Relaxed surfaces of MoAl4 (Cm)

Miller indices refer to the conventional cell with roughly a = 5.3 Å, b = 17.8 Å, c = 5.2 Å, beta = 100.0°. A slab's termination, or an adsorbate's site, needn't be the most stable one. Unless it was free, the lattice is the bulk crystal's, which may come from another functional.

A (021) slab (24 Al and 6 Mo atoms), relaxed in r2SCAN with the first 14 atoms held:
30
Lattice="5.2385 0 0 -1.7474 10.2264 0 0 0 22.1032" pbc="T T F"
Mo 0.247 3.868 9.708
Al 1.633 1.461 9.847
Al 4.252 1.486 9.861
Al 1.485 9.1 9.91
Al -1.13 8.067 10.011
Al 1.376 6.431 10.123
Al 2.836 3.877 10.381
Al -0.799 5.505 11.723
Al -1.451 10.186 11.891
Al 0.613 2.72 12.136
Mo 0.247 8.068 12.138
Al 2.916 0.461 12.181
Mo 1.744 5.1 12.423
Al 2.836 7.48 12.465
Al 0.033 8.018 7.458
Al 0.278 0.051 7.614
Al 1.543 2.602 7.588
Al 4.125 2.679 7.661
Mo 2.922 0.302 7.772
Al 1.511 5.431 7.764
Mo 2.63 7.816 7.965
Al 4.064 5.707 8.516
Al 3.216 3.174 13.193
Mo 4.639 1.3 14.136
Al -1.01 9.162 14.248
Al 0.677 6.581 14.309
Al 1.642 9.147 14.348
Al 0.397 3.805 14.425
Al 3.403 5.693 14.431
Al 2.001 1.317 14.756

A (021) slab (24 Al and 6 Mo atoms), relaxed in r2SCAN with the first 15 atoms held:
30
Lattice="5.2385 0 0 -1.7474 10.2264 0 0 0 22.1032" pbc="T T F"
Al 0.033 8.018 6.208
Al 1.543 2.602 6.338
Al 0.278 0.051 6.364
Al 4.125 2.679 6.411
Mo 2.922 0.302 6.522
Al 1.511 5.431 6.514
Mo 2.63 7.816 6.715
Al 4.064 5.707 7.266
Mo 0.247 3.868 8.458
Al 1.633 1.461 8.597
Al 4.252 1.486 8.611
Al 1.485 9.1 8.66
Al -1.13 8.067 8.761
Al 1.376 6.431 8.873
Al 2.836 3.877 9.131
Al -0.807 5.514 10.439
Al 0.344 0.017 10.616
Al 0.599 2.706 10.825
Al 2.98 0.506 10.902
Mo 0.224 8.068 10.873
Al 2.798 7.574 11.134
Mo 1.736 5.13 11.232
Al 3.213 3.231 12.01
Mo 4.634 1.31 12.876
Al -1.029 9.149 12.979
Al 0.429 3.799 13.142
Al 3.461 5.84 13.14
Al 0.722 6.631 13.108
Al 1.623 9.175 13.093
Al 1.989 1.314 13.469

A (021) slab (24 Al and 6 Mo atoms), relaxed in r2SCAN with the first 15 atoms held:
30
Lattice="5.2385 0 0 -1.7474 10.2264 0 0 0 22.1032" pbc="T T F"
Al 2.001 1.317 6.097
Al 0.397 3.805 6.428
Al 3.403 5.693 6.422
Al 0.677 6.581 6.544
Al 1.642 9.147 6.505
Al -1.01 9.162 6.605
Mo 4.639 1.3 6.718
Al 3.216 3.174 7.66
Mo 1.744 5.1 8.43
Al 2.836 7.48 8.388
Al 2.916 0.461 8.672
Al 0.613 2.72 8.717
Mo 0.247 8.068 8.715
Al -1.451 10.186 8.962
Al -0.799 5.505 9.131
Al 2.858 3.861 10.544
Al 1.397 6.463 10.678
Al 1.522 9.106 10.839
Al 1.639 1.315 10.927
Al 4.251 1.434 10.883
Al -1.121 8.129 10.859
Mo 0.273 3.899 11.273
Al 4.043 5.742 12.374
Mo 2.606 7.87 12.869
Mo 2.96 0.239 13.025
Al 1.639 2.572 13.148
Al 1.467 5.51 13.073
Al 4.217 2.556 13.163
Al 0.316 0.051 13.274
Al 0.015 8.021 13.425

A (021) slab with O added as an adsorbate (48 Al, 12 Mo and 1 O atoms), relaxed in r2SCAN with the first 30 atoms held:
61
Lattice="-10.477 0 0 -3.4911 -10.2264 0 0 0 22.1032" pbc="T T F"
Al -8.696 -2.208 6.208
Al -3.458 -2.208 6.208
Al -12.425 -7.625 6.338
Al -7.187 -7.625 6.338
Al -13.69 -10.175 6.364
Al -8.452 -10.175 6.364
Al -9.843 -7.548 6.411
Al -4.605 -7.548 6.411
Mo -11.046 -9.925 6.522
Mo -5.808 -9.925 6.522
Al -7.219 -4.795 6.514
Al -1.981 -4.795 6.514
Mo -6.099 -2.411 6.715
Mo -0.861 -2.411 6.715
Al -9.904 -4.519 7.266
Al -4.665 -4.519 7.266
Mo -8.483 -6.359 8.458
Mo -3.244 -6.359 8.458
Al -12.335 -8.765 8.597
Al -7.097 -8.765 8.597
Al -9.716 -8.741 8.611
Al -4.478 -8.741 8.611
Al -7.245 -1.127 8.66
Al -2.006 -1.127 8.66
Al -9.859 -2.159 8.761
Al -4.621 -2.159 8.761
Al -7.353 -3.796 8.873
Al -2.115 -3.796 8.873
Al -11.132 -6.349 9.131
Al -5.893 -6.349 9.131
Al -4.301 -4.706 10.433
Al -9.53 -4.735 10.479
Al -13.655 -10.218 10.59
Al -8.404 -10.211 10.615
Al -2.912 -7.532 10.82
Al -11.012 -9.72 10.912
Al -5.772 -9.74 10.918
Al -8.15 -7.5 10.855
Mo -3.247 -2.162 10.868
Mo -8.495 -2.127 10.88
Mo -6.982 -5.12 11.206
Mo -1.773 -5.109 11.226
Al -11.144 -2.686 11.19
Al -5.913 -2.673 11.156
Al -10.797 -7.057 11.921
Al -5.536 -7.048 11.949
Mo -9.335 -8.898 12.87
Mo -4.099 -8.914 12.864
Al -8.128 -3.676 12.943
Al -4.508 -1.065 12.976
Al -9.755 -1.002 12.956
Al -3.1 -6.447 13.142
Al -5.318 -4.513 13.121
Al -1.859 -1.077 13.114
Al -7.092 -1.032 13.057
Al -8.419 -6.352 13.187
Al -2.883 -3.574 13.154
Al -10.88 -4.477 13.264
Al -11.969 -8.883 13.525
Al -6.745 -8.899 13.498
O -9.249 -4.748 13.94

A (021) slab with O added as an adsorbate (48 Al, 12 Mo and 1 O atoms), relaxed in r2SCAN with the first 30 atoms held:
61
Lattice="-10.477 0 0 -3.4911 -10.2264 0 0 0 22.1032" pbc="T T F"
Al -8.696 -2.208 6.208
Al -3.458 -2.208 6.208
Al -12.425 -7.625 6.338
Al -7.187 -7.625 6.338
Al -13.69 -10.175 6.364
Al -8.452 -10.175 6.364
Al -9.843 -7.548 6.411
Al -4.605 -7.548 6.411
Mo -11.046 -9.925 6.522
Mo -5.808 -9.925 6.522
Al -7.219 -4.795 6.514
Al -1.981 -4.795 6.514
Mo -6.099 -2.411 6.715
Mo -0.861 -2.411 6.715
Al -9.904 -4.519 7.266
Al -4.665 -4.519 7.266
Mo -8.483 -6.359 8.458
Mo -3.244 -6.359 8.458
Al -12.335 -8.765 8.597
Al -7.097 -8.765 8.597
Al -9.716 -8.741 8.611
Al -4.478 -8.741 8.611
Al -7.245 -1.127 8.66
Al -2.006 -1.127 8.66
Al -9.859 -2.159 8.761
Al -4.621 -2.159 8.761
Al -7.353 -3.796 8.873
Al -2.115 -3.796 8.873
Al -11.132 -6.349 9.131
Al -5.893 -6.349 9.131
Al -9.529 -4.706 10.434
Al -4.301 -4.701 10.405
Al -13.647 -10.201 10.619
Al -8.406 -10.225 10.598
Al -8.087 -7.528 10.822
Al -2.925 -7.493 10.813
Al -11.017 -9.727 10.929
Al -5.783 -9.7 10.909
Mo -3.263 -2.175 10.869
Mo -8.505 -2.149 10.89
Al -5.932 -2.659 11.115
Mo -6.992 -5.091 11.221
Mo -1.75 -5.103 11.231
Al -11.153 -2.657 11.164
Al -10.713 -7.029 11.909
Al -5.499 -6.952 12.036
Mo -9.306 -8.936 12.849
Mo -4.081 -8.881 12.905
Al -4.482 -1.078 12.968
Al -9.718 -1.022 12.985
Al -10.47 -4.477 13.123
Al -5.229 -4.346 13.125
Al -7.997 -3.608 13.118
Al -2.676 -3.521 13.14
Al -7.073 -1.064 13.088
Al -1.836 -1.016 13.088
Al -8.288 -6.447 13.153
Al -3.052 -6.269 13.157
Al -6.73 -8.888 13.47
Al -11.817 -8.904 13.653
O -2.646 -7.751 14.086

A (021) slab (48 Al and 12 Mo atoms), relaxed in r2SCAN with the first 30 atoms held:
60
Lattice="-10.477 0 0 -3.4911 -10.2264 0 0 0 22.1032" pbc="T T F"
Al -8.696 -2.208 6.208
Al -3.458 -2.208 6.208
Al -12.425 -7.625 6.338
Al -7.187 -7.625 6.338
Al -13.69 -10.175 6.364
Al -8.452 -10.175 6.364
Al -9.843 -7.548 6.411
Al -4.605 -7.548 6.411
Mo -11.046 -9.925 6.522
Mo -5.808 -9.925 6.522
Al -7.219 -4.795 6.514
Al -1.981 -4.795 6.514
Mo -6.099 -2.411 6.715
Mo -0.861 -2.411 6.715
Al -9.904 -4.519 7.266
Al -4.665 -4.519 7.266
Mo -8.483 -6.359 8.458
Mo -3.244 -6.359 8.458
Al -12.335 -8.765 8.597
Al -7.097 -8.765 8.597
Al -9.716 -8.741 8.611
Al -4.478 -8.741 8.611
Al -7.245 -1.127 8.66
Al -2.006 -1.127 8.66
Al -9.859 -2.159 8.761
Al -4.621 -2.159 8.761
Al -7.353 -3.796 8.873
Al -2.115 -3.796 8.873
Al -11.132 -6.349 9.131
Al -5.893 -6.349 9.131
Al -9.536 -4.712 10.441
Al -4.298 -4.712 10.436
Al -13.625 -10.203 10.61
Al -8.386 -10.207 10.615
Al -8.131 -7.52 10.823
Al -2.895 -7.517 10.826
Al -10.988 -9.718 10.902
Al -5.749 -9.721 10.903
Mo -8.508 -2.155 10.877
Mo -3.269 -2.161 10.874
Al -11.174 -2.647 11.133
Al -5.932 -2.649 11.127
Mo -6.99 -5.096 11.229
Mo -1.753 -5.094 11.231
Al -10.754 -6.993 12.009
Al -5.515 -6.993 12.012
Mo -9.329 -8.916 12.871
Mo -4.09 -8.913 12.87
Al -9.76 -1.063 12.97
Al -4.518 -1.076 12.976
Al -8.298 -6.429 13.142
Al -3.06 -6.423 13.142
Al -10.504 -4.382 13.137
Al -5.254 -4.372 13.13
Al -8.002 -3.601 13.105
Al -2.752 -3.591 13.114
Al -7.103 -1.051 13.092
Al -1.867 -1.048 13.1
Al -11.975 -8.909 13.471
Al -6.738 -8.912 13.467
